Monoclinic Mn2CrSe6 from first principles

Mn2CrSe6 was built from V2CrTe6 (C2/m; itself a constructed crystal) by replacing V by Mn, then replacing Te by Se.

We optimised the atoms and lattice with plane-wave rev-vdW-DF2 in VASP, keeping the symmetry. We then ran r2SCAN+rVV10 (VASP) and mBEEF (VASP) on the result.

Computing times, on virtual CPUs of a shared Intel Xeon server
Method | k-points | One run
rev-vdW-DF2 (VASP) | 9×9×4 | not given
r2SCAN+rVV10 (VASP) | 9×9×4 | not given
mBEEF (VASP) | 9×9×4 | not given
HSE06 (VASP) | 5×5×2 | not given
PBEsol+DMFT (w2dynamics) | 10×10×4 | 13 min on 16 CPUs
One run is the wall time to compute the 9-atom cell from scratch, at fixed geometry with those k-points, plus any analysis of its bands, orbitals and charges, which differs between methods. DMFT's k-points and times are for primitive cells, which can have fewer atoms, and one run covers its bands and all the iterations of its loop.

The formation energy's elemental references include antiferromagnetic fcc Mn. mBEEF is a meta-GGA that was fitted to molecules, solids and adsorption together. The density of states is a broadened average over interpolated bands, and can be 20% or more from the value at the Fermi level itself. The spins were started parallel, and another order may lie lower.

data_Mn2CrSe6
_symmetry_space_group_name_H-M 'C2/m'
_symmetry_Int_Tables_number 12
_cell_length_a 12.791
_cell_length_b 3.505
_cell_length_c 8.275
_cell_angle_alpha 90
_cell_angle_beta 104.22
_cell_angle_gamma 90
loop_
_atom_site_label
_atom_site_fract_x
_atom_site_fract_y
_atom_site_fract_z
Mn1 0.6672 0 0.3325
Cr1 0 0 0
Se1 0.0284 0 0.3079
Se2 0.3058 0 0.3602
Se3 0.6412 0 0.0284

Method | Formation energy (eV/atom) | Spin moment per atom (μB) | Volume per atom (Å³) | Density of states at E_F (states/eV per atom)
rev-vdW-DF2 | −0.458 | 0.89 | 19.98 | 0.45
r2SCAN+rVV10 | n/a | 0.92 | n/a | 0.29
mBEEF | n/a | 0.91 | n/a | 0.25

It has no band gap in rev-vdW-DF2, and the states at the Fermi level are mainly Mn d, Se p and Cr d. Dynamical mean-field theory (PBEsol+DMFT in w2dynamics; U = 4.5 eV and J = 0.7 eV on Cr d; U = 6 eV and J = 0.76 eV on Mn d; a static U of 3 eV on Se p) describes the paramagnet at 600 K. Such results depend on U and J, and some true Mott insulators stay metals. The paramagnet is a bad metal, in which d electrons of Mn and Cr scatter too strongly to form quasiparticles, so it has no mass enhancement. It has unscreened d moments of up to 3.0 μB.